Relaxed point defects in ZnP2 (Pna21)

Each is one defect in a periodic cell, named by the atoms that it adds and removes. Nearby atoms may have rearranged, and its site needn't be the most stable one. Unless it was free, the lattice is the bulk crystal's, which may come from another functional.

One interstitial P atom (P33Zn16, charge -2, atomic moments summing to 0.5 μB), loosely relaxed in r2SCAN+rVV10:
49
Lattice="0 10.179 0 -9.2006 5.0895 0 0 5.0895 9.9724" pbc="T T T"
P -1.183 2.891 0.447
P -1.221 8.002 0.448
P -5.822 9.849 0.434
P -5.848 4.755 0.56
Zn -7.827 10.737 1.227
Zn -3.237 12.29 1.25
Zn -3.228 7.145 1.298
Zn -7.859 5.626 1.367
P -9.138 8.925 1.982
P -4.565 8.992 2.041
P -9.19 13.967 2.04
P -4.55 3.89 2.119
P -7.953 7.388 2.949
P -3.429 10.601 2.886
P -7.968 12.389 2.932
P -3.344 5.468 2.99
Zn -1.272 4.681 3.735
Zn -1.433 9.712 3.664
Zn -5.92 8.154 3.769
Zn -5.98 13.254 3.797
P -4.647 11.44 4.531
P -9.112 11.478 4.54
P -0.037 11.515 4.499
P -4.604 6.342 4.591
P -1.196 13.168 5.352
P -5.744 9.815 5.463
P -5.817 14.949 5.472
P -1.213 8.044 5.561
P -1.868 10.131 5.991
Zn -3.202 12.287 6.218
Zn -3.23 7.161 6.329
Zn -7.764 10.638 6.253
Zn -7.914 15.733 6.252
P -9.18 8.891 6.987
P -4.585 8.958 7.136
P -9.054 13.841 7.127
P -4.574 14.042 7.07
P -8.019 17.481 7.904
P -3.326 10.55 7.951
P -7.838 12.23 8.004
P -3.39 15.618 7.96
Zn -1.35 14.788 8.747
Zn -6.038 8.193 8.796
Zn -1.307 9.651 8.753
Zn -5.906 13.177 8.815
P -0.047 11.514 9.498
P -4.658 16.536 9.532
P -4.62 11.378 9.618
P -9.192 11.46 9.559

P in place of one Zn atom (P33Zn15, charge +1), relaxed in r2SCAN+rVV10:
48
Lattice="0 10.179 0 -9.2006 5.0895 0 0 5.0895 9.9724" pbc="T T T"
P -5.892 4.806 0.45
P -5.798 9.859 0.439
P -1.196 2.854 0.491
P -1.213 7.937 0.491
P -7.304 6.581 0.98
Zn -7.806 10.719 1.242
Zn -3.239 7.143 1.302
Zn -3.284 12.264 1.312
P -9.061 13.959 1.937
P -9.147 8.901 2.018
P -4.57 8.968 2.049
P -4.708 3.906 2.097
P -3.415 5.42 2.947
P -8.02 12.354 2.942
P -7.999 7.328 2.968
P -3.378 10.538 2.955
Zn -1.327 9.625 3.638
Zn -1.399 4.557 3.769
Zn -5.915 8.131 3.782
Zn -6.03 13.176 3.836
P -0.086 6.382 4.51
P -0.031 11.42 4.51
P -4.629 6.304 4.566
P -4.624 11.396 4.575
P -1.251 7.984 5.389
P -5.827 9.812 5.445
P -1.213 13.016 5.408
P -5.778 14.888 5.487
Zn -7.877 10.639 6.203
Zn -3.242 7.152 6.271
Zn -3.218 12.174 6.296
Zn -7.815 15.735 6.251
P -9.193 8.835 7.008
P -9.193 13.931 6.989
P -4.63 8.917 7.07
P -4.496 14.047 7.072
P -7.96 12.379 7.854
P -8.035 17.426 7.917
P -3.382 10.453 7.965
P -3.342 15.66 7.966
Zn -6.052 8.097 8.747
Zn -1.35 9.62 8.755
Zn -5.943 13.243 8.753
Zn -1.365 14.676 8.8
P -4.59 11.411 9.519
P -0.061 11.452 9.507
P -9.093 11.481 9.583
P -4.63 16.547 9.55

P in place of one Zn atom (P33Zn15, charge -1), relaxed in r2SCAN+rVV10:
48
Lattice="0 10.179 0 -9.2006 5.0895 0 0 5.0895 9.9724" pbc="T T T"
P -5.786 4.541 0.303
P -5.811 9.765 0.44
P -1.26 2.923 0.486
P -1.223 7.914 0.504
Zn -7.822 10.704 1.224
P -7.404 6.472 1.343
Zn -3.283 7.065 1.252
Zn -3.259 12.191 1.307
P -9.036 13.932 1.937
P -4.635 3.803 2.023
P -0.209 4.039 2.035
P -4.597 8.889 2.066
P -8.166 7.636 2.945
P -3.363 10.453 2.932
P -8.005 12.333 2.943
P -3.503 5.409 2.957
Zn -1.269 9.654 3.648
Zn -6.027 8.169 3.788
Zn -5.988 13.167 3.762
Zn -1.522 4.66 3.862
P -4.75 6.301 4.545
P -0.05 6.376 4.548
P -4.594 11.383 4.524
P -0.086 11.566 4.482
P -1.224 7.974 5.398
P -5.801 9.838 5.448
P -1.25 13.102 5.476
P -5.838 14.85 5.475
Zn -3.241 7.092 6.211
Zn -7.883 15.751 6.194
Zn -7.84 10.665 6.266
Zn -3.231 12.186 6.265
P -4.546 8.901 6.988
P -9.178 13.912 7.014
P -9.155 8.868 7.052
P -4.548 14.001 7.062
P -3.341 10.461 7.879
P -7.964 12.364 7.94
P -3.311 15.571 7.936
P -7.992 17.433 7.888
Zn -5.904 7.986 8.655
Zn -1.349 9.648 8.722
Zn -5.916 13.12 8.797
Zn -1.269 14.753 8.877
P -4.609 11.258 9.494
P -0.035 11.474 9.471
P -4.595 16.429 9.532
P -9.04 11.563 9.77

P in place of one Zn atom (P33Zn15, charge -3), loosely relaxed in r2SCAN+rVV10:
48
Lattice="0 10.179 0 -9.2006 5.0895 0 0 5.0895 9.9724" pbc="T T T"
P -1.254 2.837 0.286
P -5.919 4.661 0.371
P -1.224 7.919 0.453
P -5.837 9.735 0.499
Zn -3.268 7.068 1.229
Zn -3.249 12.25 1.222
Zn -7.883 10.629 1.252
P -0.243 3.888 1.921
P -9.038 13.987 1.894
P -4.639 3.826 1.985
P -4.484 8.933 2.069
P -6.956 6.45 2.21
P -3.435 5.379 2.912
P -3.318 10.56 2.896
P -8.024 12.353 2.897
P -8.209 7.795 3.249
Zn -1.26 9.684 3.632
Zn -5.782 7.962 3.724
Zn -6 13.198 3.722
Zn -1.459 4.6 3.787
P -0.057 6.375 4.492
P -4.629 11.372 4.514
P -0.164 11.589 4.544
P -4.477 6.251 4.628
P -1.212 7.998 5.368
P -5.783 9.738 5.392
P -5.837 14.92 5.398
P -1.362 13.115 5.498
Zn -7.869 15.815 6.138
Zn -7.833 10.624 6.195
Zn -3.129 7.058 6.334
Zn -3.339 12.221 6.288
P -9.132 13.95 6.928
P -0.018 3.781 7.023
P -4.536 8.884 7.004
P -4.66 14.033 7.056
P -3.382 10.482 7.887
P -8.023 12.317 7.885
P -8.011 17.458 7.868
P -3.4 15.542 7.992
Zn -1.345 9.646 8.64
Zn -5.951 8.071 8.707
Zn -6.011 13.129 8.779
Zn -1.343 14.761 8.82
P -4.67 11.299 9.51
P -9.141 11.423 9.548
P -0.029 11.462 9.455
P -4.684 16.428 9.556

P in place of one Zn atom (P33Zn15, charge +2, atomic moments summing to 0.5 μB), relaxed in r2SCAN+rVV10:
48
Lattice="0 10.179 0 -9.2006 5.0895 0 0 5.0895 9.9724" pbc="T T T"
P -5.606 4.612 0.369
P -1.214 8.031 0.406
P -5.805 9.812 0.448
P -1.278 2.932 0.497
Zn -7.802 10.733 1.217
P -7.993 5.621 1.292
Zn -3.216 7.156 1.295
Zn -3.248 12.177 1.33
P -9.167 8.908 1.986
P -4.515 3.866 2.091
P -4.594 8.924 2.053
P -0.07 8.949 2.054
P -8.108 7.255 2.916
P -7.939 12.478 2.869
P -3.336 5.462 2.954
P -3.423 10.492 2.975
Zn -5.978 8.053 3.733
Zn -1.321 4.645 3.767
Zn -5.94 13.254 3.783
Zn -1.454 9.682 3.878
P -4.607 6.313 4.549
P -4.681 11.393 4.54
P -9.175 11.571 4.468
P -0.09 11.47 4.565
P -5.839 9.778 5.412
P -1.239 13.102 5.408
P -1.179 7.977 5.482
P -5.793 14.916 5.453
Zn -7.83 10.674 6.222
Zn -3.255 12.23 6.234
Zn -3.22 7.133 6.26
Zn -7.816 15.76 6.262
P -9.178 8.881 6.992
P -4.565 8.933 7.008
P -9.117 13.915 7.081
P -4.564 14.028 7.056
P -3.357 10.515 7.879
P -3.378 15.621 7.929
P -8.002 17.482 7.9
P -7.937 12.326 7.977
Zn -5.937 8.042 8.679
Zn -1.365 9.684 8.743
Zn -1.385 14.754 8.704
Zn -5.926 13.196 8.787
P -4.549 11.391 9.52
P -0.035 11.53 9.498
P -4.604 16.481 9.546
P -0.082 6.408 9.597

P in place of one Zn atom (P33Zn15, charge -2, atomic moments summing to 0.5 μB), loosely relaxed in r2SCAN+rVV10:
48
Lattice="0 10.179 0 -9.2006 5.0895 0 0 5.0895 9.9724" pbc="T T T"
P -1.228 2.837 0.357
P -5.893 4.659 0.391
P -1.239 7.943 0.461
P -5.836 9.774 0.464
Zn -3.282 7.09 1.24
Zn -7.867 10.662 1.241
Zn -3.243 12.233 1.232
P -9.043 13.993 1.894
P -4.617 3.824 1.999
P -0.111 3.841 1.986
P -6.794 6.243 2.095
P -4.545 8.937 2.061
P -3.441 5.403 2.928
P -3.347 10.535 2.904
P -8.025 12.365 2.896
P -8.117 7.558 3.126
Zn -1.283 9.665 3.629
Zn -6.002 13.202 3.72
Zn -1.44 4.602 3.765
Zn -5.882 8.095 3.776
P -0.062 6.387 4.492
P -4.618 11.394 4.518
P -0.136 11.544 4.542
P -4.577 6.293 4.59
P -1.23 7.988 5.373
P -5.805 9.815 5.432
P -5.836 14.902 5.407
P -1.312 13.105 5.47
Zn -7.859 10.663 6.22
Zn -7.871 15.77 6.179
Zn -3.189 7.094 6.289
Zn -3.293 12.211 6.279
P -9.199 8.866 7.018
P -4.566 8.913 7.016
P -9.173 13.945 6.96
P -4.628 14.027 7.046
P -3.387 10.488 7.911
P -8.037 12.346 7.903
P -8.023 17.442 7.879
P -3.394 15.569 7.952
Zn -5.982 8.069 8.699
Zn -1.367 9.642 8.694
Zn -6.01 13.152 8.764
Zn -1.353 14.767 8.797
P -4.674 11.324 9.511
P -9.168 11.441 9.548
P -0.059 11.472 9.471
P -4.666 16.455 9.535

P in place of one Zn atom (P65Zn31, charge +3), relaxed in r2SCAN+rVV10:
96
Lattice="-9.2006 0 9.9724 9.2006 0 9.9724 -9.2006 10.179 0" pbc="T T T"
P -4.569 3.875 2.046
P -9.209 8.897 2.044
P -3.388 5.459 2.929
P -7.921 7.323 2.914
Zn -1.356 4.603 3.743
Zn -5.968 3.05 3.77
Zn -5.943 8.143 3.838
Zn -10.637 9.717 3.816
P -4.617 6.321 4.544
P -9.215 6.456 4.497
P -4.643 1.239 4.558
P -0.021 1.273 4.564
P -1.205 2.886 5.409
P -5.813 4.746 5.44
P -10.411 8.006 5.429
P -5.783 9.842 5.469
Zn 1.403 0.493 6.3
Zn -3.249 2.059 6.273
Zn -7.821 5.619 6.259
Zn -3.22 7.153 6.251
P 0.034 3.767 7.013
P -4.552 3.885 7.035
P -9.193 8.888 7.043
P -13.787 8.955 7.036
P -9.147 3.756 7.058
P -4.538 8.959 7.055
P 5.82 0.394 7.935
P -7.911 2.19 7.92
P 1.21 2.194 7.937
P -3.366 5.468 7.919
P -8.008 7.302 7.936
P -3.444 0.365 7.972
Zn 3.226 3.041 8.745
Zn -1.372 4.581 8.733
Zn -15.193 8.045 8.672
Zn -1.386 9.641 8.683
Zn -5.949 3.126 8.766
Zn -10.565 4.591 8.754
Zn -5.97 8.146 8.753
Zn -10.598 9.708 8.767
P 4.566 1.247 9.533
P -9.216 1.296 9.539
P -0.037 1.317 9.527
P -13.835 6.31 9.517
P -9.255 6.412 9.533
P -4.594 6.362 9.514
P -0.02 6.4 9.512
P -4.678 1.287 9.562
P -1.2 2.913 10.412
P 3.381 4.73 10.418
P -5.783 4.794 10.427
P -10.424 8.009 10.425
P -1.178 8.004 10.375
P -15.019 9.79 10.405
P -5.813 9.837 10.425
P -10.421 2.863 10.471
P -7.912 0.484 11.226
Zn 1.371 0.512 11.241
Zn -3.209 2.081 11.247
Zn 1.372 5.576 11.229
Zn -7.791 5.657 11.219
Zn -12.441 7.14 11.217
Zn 5.926 2.053 11.269
Zn -3.235 7.172 11.274
P -9.112 3.785 11.96
P 0.036 3.786 12.022
P -4.539 3.891 12.003
P -9.165 8.882 12.006
P -13.815 8.987 12.044
P -4.575 8.96 12.025
P -3.386 0.375 12.894
P 5.787 0.37 12.923
P -8.005 2.175 12.906
P 1.221 2.203 12.917
P -3.366 5.46 12.928
P -7.986 7.302 12.906
Zn -5.889 3.016 13.708
Zn -1.345 4.607 13.738
Zn -5.969 8.128 13.736
Zn -10.559 9.691 13.715
P -4.598 1.23 14.518
P -0.038 1.327 14.503
P -4.64 6.319 14.508
P -9.227 6.405 14.488
P -1.194 2.915 15.415
P -5.823 4.722 15.386
P -10.421 7.986 15.367
P -5.824 9.825 15.405
Zn 1.359 0.483 16.197
Zn -3.212 2.077 16.225
Zn -7.841 5.562 16.193
Zn -3.24 7.135 16.227
P -4.583 3.851 16.997
P -9.172 8.856 16.964
P -3.391 5.428 17.89
P -8.012 7.258 17.862
